Relaxed structures from a DFT study of these cases:
- tetrakis(ethylmethylamido)hafnium adsorbed on a full inhibitor layer of butylphosphonic acid (bound by BuPO3H2 → PC4H10O3* + ½ H2; 5.7 per nm²) on bare Ru(0001)
- the reaction [C4H10O3P]H* + Hf(NEtMe)4 → [C4H10O3P]Hf(NEtMe)3* + HNEtMe (Hf(NEtMe)4 = tetrakis(ethylmethylamido)hafnium) at a full inhibitor layer of butylphosphonic acid (bound by BuPO3H2 → PC4H10O3* + ½ H2; 5.7 per nm²) on bare Ru(0001)
- the reaction Hf(NEtMe)4 → Hf(NEtMe)3* + NEtMe* (Hf(NEtMe)4 = tetrakis(ethylmethylamido)hafnium) at a full inhibitor layer of butylphosphonic acid (bound by BuPO3H2 → PC4H10O3* + ½ H2; 5.7 per nm²) on bare Ru(0001)
- the reaction Hf(NEtMe)4 → C12H31HfN4* + H* (by C-H scission; Hf(NEtMe)4 = tetrakis(ethylmethylamido)hafnium) at a full inhibitor layer of butylphosphonic acid (bound by BuPO3H2 → PC4H10O3* + ½ H2; 5.7 per nm²) on bare Ru(0001)
- tetrakis(ethylmethylamido)hafnium adsorbed on a full inhibitor layer of butylphosphonic acid (bound by BuPO3H2 → PC4H10O3* + ½ H2; 5.7 per nm²), less one molecule per cell, on bare Ru(0001)
- the reaction [C4H10O3P]H* + Hf(NEtMe)4 → [C4H10O3P]Hf(NEtMe)3* + HNEtMe (Hf(NEtMe)4 = tetrakis(ethylmethylamido)hafnium) at a full inhibitor layer of butylphosphonic acid (bound by BuPO3H2 → PC4H10O3* + ½ H2; 5.7 per nm²), less one molecule per cell, on bare Ru(0001)
- the reaction Hf(NEtMe)4 → C12H31HfN4* + H* (by C-H scission; Hf(NEtMe)4 = tetrakis(ethylmethylamido)hafnium) at a full inhibitor layer of butylphosphonic acid (bound by BuPO3H2 → PC4H10O3* + ½ H2; 5.7 per nm²), less one molecule per cell, on bare Ru(0001)
- the reaction Hf(NEtMe)4 → Hf(NEtMe)3* + NEtMe* (Hf(NEtMe)4 = tetrakis(ethylmethylamido)hafnium) at a full inhibitor layer of butylphosphonic acid (bound by BuPO3H2 → PC4H10O3* + ½ H2; 5.7 per nm²), less one molecule per cell, on bare Ru(0001)

They can include metastable forms and reference structures, such as a clean host or a free molecule. Learned potentials proposed many of the starting structures, and made any amorphous part.

A slab (C44H112HfN4O24P8Ru100), relaxed in r2SCAN+rVV10 with the first 50 atoms held:
293
Lattice="13.485 0 0 -6.7425 11.6784 0 0 0 35" pbc="T T F"
Ru 0 1.557 6
Ru 2.697 1.557 6
Ru 5.394 1.557 6
Ru 8.091 1.557 6
Ru 10.788 1.557 6
Ru -1.349 3.893 6
Ru 1.348 3.893 6
Ru 4.045 3.893 6
Ru 6.742 3.893 6
Ru 9.439 3.893 6
Ru -2.697 6.229 6
Ru 0 6.229 6
Ru 2.697 6.229 6
Ru 5.394 6.229 6
Ru 8.091 6.229 6
Ru -4.046 8.564 6
Ru -1.349 8.564 6
Ru 1.348 8.564 6
Ru 4.045 8.564 6
Ru 6.742 8.564 6
Ru -5.394 10.9 6
Ru -2.697 10.9 6
Ru 0 10.9 6
Ru 2.697 10.9 6
Ru 5.394 10.9 6
Ru 1.348 0.779 8.126
Ru 4.045 0.779 8.126
Ru 6.742 0.779 8.126
Ru 9.439 0.779 8.126
Ru 12.136 0.779 8.126
Ru 0 3.114 8.126
Ru 2.697 3.114 8.126
Ru 5.394 3.114 8.126
Ru 8.091 3.114 8.126
Ru 10.788 3.114 8.126
Ru -1.349 5.45 8.126
Ru 1.348 5.45 8.126
Ru 4.045 5.45 8.126
Ru 6.742 5.45 8.126
Ru 9.439 5.45 8.126
Ru -2.697 7.786 8.126
Ru 0 7.786 8.126
Ru 2.697 7.786 8.126
Ru 5.394 7.786 8.126
Ru 8.091 7.786 8.126
Ru -4.046 10.121 8.126
Ru -1.349 10.121 8.126
Ru 1.348 10.121 8.126
Ru 4.045 10.121 8.126
Ru 6.742 10.121 8.126
Ru 10.784 1.558 10.238
Ru 0 6.23 10.244
Ru 8.095 6.229 10.246
Ru -4.052 8.555 10.245
Ru 6.743 8.558 10.248
Ru 0.004 1.561 10.259
Ru 2.697 1.559 10.263
Ru 5.399 1.558 10.252
Ru 8.09 1.568 10.265
Ru -1.352 3.891 10.261
Ru 1.342 3.896 10.263
Ru 4.042 3.899 10.262
Ru 6.76 3.898 10.272
Ru 9.428 3.893 10.268
Ru -2.701 6.219 10.26
Ru 2.694 6.232 10.263
Ru 5.4 6.226 10.266
Ru -1.35 8.564 10.255
Ru 1.345 8.564 10.262
Ru 4.046 8.563 10.251
Ru -5.399 10.902 10.262
Ru -2.69 10.896 10.256
Ru 0.005 10.9 10.263
Ru 2.701 10.893 10.255
Ru 5.392 10.898 10.255
Ru 1.358 0.774 12.313
Ru 4.058 0.778 12.284
Ru 6.735 0.774 12.291
Ru 9.443 0.767 12.276
Ru 12.122 0.804 12.272
Ru -0.024 3.115 12.312
Ru 2.687 3.119 12.296
Ru 5.389 3.121 12.274
Ru 10.779 3.146 12.279
Ru -1.385 5.43 12.276
Ru 9.459 5.449 12.288
Ru 1.334 5.465 12.3
Ru 4.051 5.469 12.302
Ru 6.775 5.473 12.332
Ru -2.727 7.759 12.296
Ru -0.021 7.765 12.291
Ru 2.706 7.802 12.299
Ru 5.424 7.787 12.266
Ru 8.082 7.766 12.27
Ru -4.054 10.103 12.268
Ru -1.32 10.121 12.303
Ru 1.363 10.109 12.286
Ru 4.058 10.102 12.306
Ru 6.747 10.097 12.302
Ru 8.109 3.115 12.362
O 9.349 0.649 14.336
O 12.052 0.795 14.331
O 4.038 0.722 14.368
O 0.042 3.184 14.403
O 2.601 3.187 14.421
O 5.205 3.283 14.448
O 1.294 5.38 14.402
O -0.263 7.621 14.386
O -3.986 10.137 14.375
O 4.212 10.106 14.426
O 1.51 0.577 14.529
O 6.803 0.721 14.543
O 6.711 5.37 14.476
O 2.965 7.73 14.481
O -2.701 8.05 14.503
O -1.146 10.05 14.494
O 6.67 10.359 14.541
O 8.074 2.86 14.57
H 4.238 3.032 14.585
O 4.161 5.559 14.579
H -3.343 8.858 14.581
H -6.1 11.122 14.603
H 3.437 6.841 14.651
H -0.146 11.454 14.772
P 1.305 3.905 14.868
P 5.271 11.073 14.903
P -3.879 11.597 14.902
P 8.207 1.411 14.97
P 5.419 4.8 14.988
P -1.248 8.607 14.966
O 1.52 9.6 15.478
H 1.16 6.533 15.587
P 2.256 8.355 15.766
O 1.433 7.134 16.342
H 0.099 1.072 16.521
H 9.681 6.211 16.491
H 4.337 9.079 16.648
C 8.445 1.093 16.724
C 1.326 3.974 16.664
C 5.553 4.417 16.742
H -2.636 10.982 16.732
C 5.285 11.272 16.695
C -3.653 11.384 16.666
H 12.008 1.739 16.79
H 6.6 4.108 16.815
H -0.292 5.408 16.847
C -1.458 8.464 16.751
H 1.708 11.673 16.759
H 9.477 1.411 16.915
H 4.965 3.503 16.873
H 2.174 4.617 16.923
H -2.537 8.61 16.886
H 1.556 2.975 17.03
H -1.271 7.406 16.966
C 3.52 8.477 17.029
H -4.332 10.6 17.012
H 4.254 11.205 17.049
C 12.669 0.923 17.099
H 3.485 1.786 17.116
H -0.753 3.745 17.126
H 5.852 10.441 17.129
H 9.475 4.631 17.225
H 3.897 7.463 17.165
C 0.038 4.475 17.315
C 9.316 5.7 17.386
H 8.24 5.889 17.441
H -0.795 10.395 17.481
C 2.96 0.929 17.557
H 1.906 1.202 17.62
H 6.471 1.431 17.555
C 7.518 1.659 17.79
H 7.6 2.75 17.813
H 4.127 5.587 17.847
H 5.724 6.326 17.754
H 0.336 9.098 17.768
C -0.726 9.337 17.762
C 5.2 5.37 17.873
H 2.643 10.049 18.227
C 2.971 9.01 18.349
C -0.518 0.998 18.592
H -2.393 6.005 18.586
C -3.461 6.239 18.619
H 2.082 8.439 18.633
H 2.004 5.913 18.663
H -3.558 7.323 18.653
O -5.348 9.623 18.734
H 0.055 1.908 18.788
C 0.216 4.685 18.819
H 0.129 0.156 18.867
H 4.572 0.553 18.915
H 0.527 6.827 18.888
C 3.483 0.667 18.964
H 7.776 0.004 19.123
H 5.333 3.634 19.105
C -1.344 9.113 19.141
H -2.412 9.354 19.093
C 7.888 1.092 19.159
H 11.074 1.854 19.175
H 9.056 3.746 19.228
C 5.552 4.701 19.206
C 1.043 5.91 19.18
H 6.378 7.76 19.202
H 4.863 9.508 19.238
H 11.126 0.103 19.34
H 8.953 1.273 19.337
H 0.684 3.793 19.251
H -0.766 4.768 19.295
H -3.655 11.386 19.31
H 6.637 4.761 19.359
H -1.292 8.043 19.379
C 11.716 1.015 19.458
C 3.975 8.912 19.486
H 3.377 2.756 19.569
H 4.299 7.868 19.565
H 10.693 3.994 19.845
C 3.105 1.766 19.949
N 9.512 5.721 19.92
H 8.514 5.942 19.922
O 7.041 7.626 19.891
C 9.646 4.256 19.994
P 7.974 8.953 20.039
H 2.026 1.772 20.12
H -0.807 10.975 20.105
H 6.009 1.532 20.169
C 7.084 1.657 20.322
H 3.738 5.237 20.261
H 1.239 5.953 20.254
C -0.699 9.903 20.265
H 7.268 2.725 20.449
C 4.817 5.23 20.43
H 0.368 9.68 20.353
H 11.955 1.12 20.52
H 5.129 6.241 20.696
O -4.269 8.374 20.725
C 3.389 9.351 20.82
H 3.039 10.386 20.775
H 6.248 10.404 20.767
H 3.594 1.634 20.917
H 9.332 3.906 20.977
H 2.533 8.724 21.084
H -1.168 9.669 21.222
C 7.142 9.996 21.249
H 7.344 1.159 21.259
H 5.01 4.59 21.294
H -5.675 10.847 21.425
H -0.335 4.709 21.459
H 4.117 9.277 21.63
H 0.346 7.238 21.693
H -2.011 4.326 21.863
H 7.344 6.182 21.861
Hf -3.415 6.961 21.994
H -3.397 10.205 22.077
C -1.145 4.915 22.171
N -1.481 6.329 22.237
H 7.348 4.479 22.299
H 6.098 8.477 22.362
C -0.333 7.169 22.558
C 6.777 9.313 22.564
C 7.564 5.491 22.688
H -0.707 8.178 22.739
N 8.975 5.599 23.028
H 7.675 8.88 23.021
H -0.827 4.521 23.145
C -3.256 9.961 23.13
H 5.277 10.775 23.054
N -3.197 8.529 23.311
H 5.568 5.773 23.47
C 6.119 10.276 23.548
H -2.323 10.443 23.464
H 1.011 5.787 23.595
H -4.075 10.436 23.693
C 6.599 5.794 23.83
C 0.477 6.722 23.773
H 6.833 11.068 23.801
H 9.095 3.66 23.854
H 1.222 7.484 24.013
C 9.388 4.698 24.08
H 10.473 4.719 24.193
H 6.795 6.784 24.245
H 6.685 5.062 24.633
H -0.165 6.588 24.646
H 4.903 8.809 24.579
H -2.582 7.109 24.709
C -2.878 8.164 24.685
C 5.637 9.584 24.814
H -1.996 8.733 25.026
H 8.952 4.954 25.055
H 6.466 9.103 25.338
H 8.608 7.746 25.378
H 5.17 10.288 25.504
C -4.027 8.368 25.668
H -4.357 9.409 25.693
H -3.727 8.09 26.682

A slab (C41H103HfN3O24P8Ru100), relaxed in r2SCAN+rVV10 with the first 50 atoms held:
280
Lattice="13.485 0 0 -6.7425 11.6784 0 0 0 35" pbc="T T F"
Ru 0 1.557 6
Ru 2.697 1.557 6
Ru 5.394 1.557 6
Ru 8.091 1.557 6
Ru 10.788 1.557 6
Ru -1.349 3.893 6
Ru 1.348 3.893 6
Ru 4.045 3.893 6
Ru 6.742 3.893 6
Ru 9.439 3.893 6
Ru -2.697 6.229 6
Ru 0 6.229 6
Ru 2.697 6.229 6
Ru 5.394 6.229 6
Ru 8.091 6.229 6
Ru -4.046 8.564 6
Ru -1.349 8.564 6
Ru 1.348 8.564 6
Ru 4.045 8.564 6
Ru 6.742 8.564 6
Ru -5.394 10.9 6
Ru -2.697 10.9 6
Ru 0 10.9 6
Ru 2.697 10.9 6
Ru 5.394 10.9 6
Ru 1.348 0.779 8.126
Ru 4.045 0.779 8.126
Ru 6.742 0.779 8.126
Ru 9.439 0.779 8.126
Ru 12.136 0.779 8.126
Ru 0 3.114 8.126
Ru 2.697 3.114 8.126
Ru 5.394 3.114 8.126
Ru 8.091 3.114 8.126
Ru 10.788 3.114 8.126
Ru -1.349 5.45 8.126
Ru 1.348 5.45 8.126
Ru 4.045 5.45 8.126
Ru 6.742 5.45 8.126
Ru 9.439 5.45 8.126
Ru -2.697 7.786 8.126
Ru 0 7.786 8.126
Ru 2.697 7.786 8.126
Ru 5.394 7.786 8.126
Ru 8.091 7.786 8.126
Ru -4.046 10.121 8.126
Ru -1.349 10.121 8.126
Ru 1.348 10.121 8.126
Ru 4.045 10.121 8.126
Ru 6.742 10.121 8.126
Ru 10.784 1.558 10.237
Ru 0 6.231 10.247
Ru 8.096 6.23 10.244
Ru -4.051 8.555 10.249
Ru 6.744 8.559 10.249
Ru 0.003 1.559 10.254
Ru 2.697 1.562 10.263
Ru 5.398 1.56 10.253
Ru 8.091 1.566 10.264
Ru -1.353 3.893 10.255
Ru 1.345 3.898 10.263
Ru 4.041 3.896 10.265
Ru 6.755 3.895 10.273
Ru 9.428 3.893 10.266
Ru -2.701 6.222 10.261
Ru 2.691 6.236 10.261
Ru 5.402 6.227 10.259
Ru -1.349 8.564 10.26
Ru 1.344 8.564 10.265
Ru 4.045 8.564 10.254
Ru -5.397 10.899 10.263
Ru -2.691 10.894 10.259
Ru 0.004 10.9 10.262
Ru 2.702 10.892 10.255
Ru 5.392 10.897 10.257
Ru 1.359 0.776 12.305
Ru 4.059 0.777 12.277
Ru 6.735 0.776 12.291
Ru 9.444 0.765 12.274
Ru 12.122 0.805 12.274
Ru -0.026 3.114 12.292
Ru 2.683 3.12 12.31
Ru 5.384 3.117 12.29
Ru 10.779 3.147 12.275
Ru -1.385 5.431 12.275
Ru 1.334 5.468 12.302
Ru 4.051 5.472 12.283
Ru 6.775 5.465 12.32
Ru 9.458 5.452 12.287
Ru -2.723 7.761 12.302
Ru -0.017 7.767 12.302
Ru 2.702 7.808 12.31
Ru 5.427 7.786 12.265
Ru 8.082 7.765 12.272
Ru -4.055 10.101 12.28
Ru -1.317 10.123 12.307
Ru 1.364 10.113 12.281
Ru 4.058 10.101 12.314
Ru 6.748 10.097 12.303
Ru 8.107 3.113 12.354
O 9.341 0.64 14.334
O 4.049 0.722 14.346
O 12.052 0.803 14.339
O 0.004 3.184 14.356
O 6.71 5.342 14.448
O 1.272 5.38 14.409
O -0.229 7.645 14.413
O -3.985 10.147 14.414
O 4.219 10.111 14.44
O 1.515 0.592 14.487
O 6.799 0.738 14.548
O 8.082 2.868 14.536
O 2.56 3.194 14.473
O 5.166 3.296 14.532
O 4.161 5.589 14.454
O 2.97 7.749 14.53
O -2.676 8.058 14.502
O -1.122 10.062 14.507
O 6.677 10.37 14.543
H 4.188 3.067 14.645
H 3.438 6.849 14.647
H -3.324 8.851 14.595
H -6.096 11.135 14.587
H -0.156 11.472 14.781
P 1.248 3.905 14.873
P 5.276 11.081 14.911
P -3.877 11.62 14.89
P 8.209 1.424 14.959
P 5.394 4.836 14.959
P -1.23 8.619 14.984
H 1.193 6.513 15.621
O 1.575 9.583 15.66
P 2.304 8.318 15.864
O 1.477 7.081 16.397
H -0.419 5.558 16.537
H 0.286 0.882 16.597
C 8.453 1.168 16.718
H -1.086 3.958 16.688
C 1.057 3.981 16.665
H 4.428 8.952 16.732
C 5.311 11.269 16.703
C -3.701 11.586 16.672
H 8.471 0.073 16.808
H 4.43 1.54 16.841
H 12.27 1.732 16.793
C 5.393 4.831 16.751
C -1.47 8.483 16.768
H 9.479 1.513 16.895
H 2.763 2.03 16.891
H 6.118 6.863 16.927
H -2.549 8.637 16.892
H -2.939 10.834 16.898
H 7.361 5.647 17.03
H -1.299 7.426 16.998
C 12.818 0.847 17.132
H 1.114 2.967 17.065
H 5.679 3.827 17.074
C -0.286 4.606 17.055
H 1.897 4.553 17.069
H 4.36 4.989 17.084
C 3.587 8.389 17.13
H 5.801 10.384 17.122
H -4.626 11.221 17.127
H 4.276 11.279 17.057
C 3.452 1.261 17.246
C 6.337 5.873 17.342
H 3.925 7.362 17.3
H -0.79 10.415 17.477
H 6.481 1.458 17.558
C 7.512 1.782 17.744
H 7.525 2.875 17.656
H 0.325 9.109 17.788
C -0.735 9.36 17.774
H 2.661 9.994 18.236
C 3.062 8.993 18.435
C -0.423 0.9 18.638
C -0.444 4.813 18.561
H 0.48 6.766 18.713
C 3.475 1.247 18.767
H -1.46 5.176 18.752
H 2.219 8.392 18.795
H 0.29 1.704 18.855
C 6.243 5.923 18.858
H 4.546 3.123 19.029
H 6.799 8.007 19.041
H -6.671 11.652 18.953
H 4.281 0.581 19.102
H 2.551 0.784 19.124
H 2.791 3.271 19.108
H -0.369 3.84 19.062
H 1.577 5.449 19.092
H -2.397 9.503 19.131
H 7.982 0.278 19.199
H 11.041 0.365 19.247
C 7.938 1.373 19.152
H 11.344 2.1 19.185
C 0.543 5.788 19.192
H 5.195 6.057 19.154
H 8.149 6.919 19.165
C -1.355 9.166 19.157
H 4.938 9.707 19.207
H 8.963 1.72 19.318
H 6.541 4.95 19.271
C 11.791 1.135 19.444
C 3.636 2.631 19.379
C 7.097 7.035 19.437
H -1.396 8.092 19.378
O -4.868 9.948 19.362
H 10.131 4.495 19.493
C 4.106 9.075 19.545
H 4.526 8.08 19.719
H -0.584 10.961 20.099
H 6.018 1.506 20.159
H 6.962 2.986 20.231
H 8.637 5.074 20.236
C 7.033 1.895 20.257
H 0.337 5.91 20.26
H 0.447 9.549 20.306
C -0.594 9.881 20.262
C 9.567 4.531 20.434
H 11.985 1.138 20.521
H 3.685 2.589 20.471
H 7.023 7.079 20.529
H 9.283 3.505 20.693
H 3.079 10.605 20.698
C 3.523 9.617 20.845
P -4.759 9.789 20.823
H 6.584 9.817 20.849
H -1.458 4.049 21.025
H -2.919 11.212 21.146
H 7.405 1.61 21.245
H 2.738 8.955 21.22
H -1.044 9.701 21.243
O -4.086 8.486 21.333
H 2.307 0.366 21.431
N 10.317 5.168 21.505
O 7.27 9.807 21.529
H 4.28 9.707 21.63
C -3.886 11.124 21.651
C -2.001 4.396 21.914
H 10.45 2.515 22.284
H 6.029 5.173 22.337
H 7.535 4.239 22.419
Hf 9.511 6.779 22.413
H -1.319 5.052 22.463
H -1.373 7.71 22.561
C 11.128 3.201 22.795
C 6.938 4.994 22.933
H 6.093 7.56 23.025
H -1.461 2.638 23.065
N 7.709 6.208 23.093
H 4.836 0.485 23.198
C -3.682 10.958 23.154
H -3.179 10.006 23.353
H 3.37 1.369 23.564
H 7.596 8.226 23.618
C 3.887 0.419 23.742
H 10.642 3.541 23.713
C 6.962 7.326 23.66
C -1.485 7.65 23.652
H -4.653 10.906 23.659
H 6.625 4.568 23.893
H -0.666 7.016 24.021
N -2.783 7.1 24.003
H -1.324 8.666 24.038
C 6.502 7.123 25.099
C 4.157 0.243 25.229
H 5.791 6.301 25.177
C -2.971 6.872 25.424
H -2.012 11.011 25.414
H 9.626 6.246 25.548
H 6.007 8.025 25.465
H 4.724 1.081 25.638
H 3.224 0.163 25.793
H -2.121 6.291 25.816
H 7.35 6.906 25.752
H -3.976 8.736 25.872
C -3.132 8.148 26.242
H -2.24 8.773 26.191
H -3.31 7.914 27.294
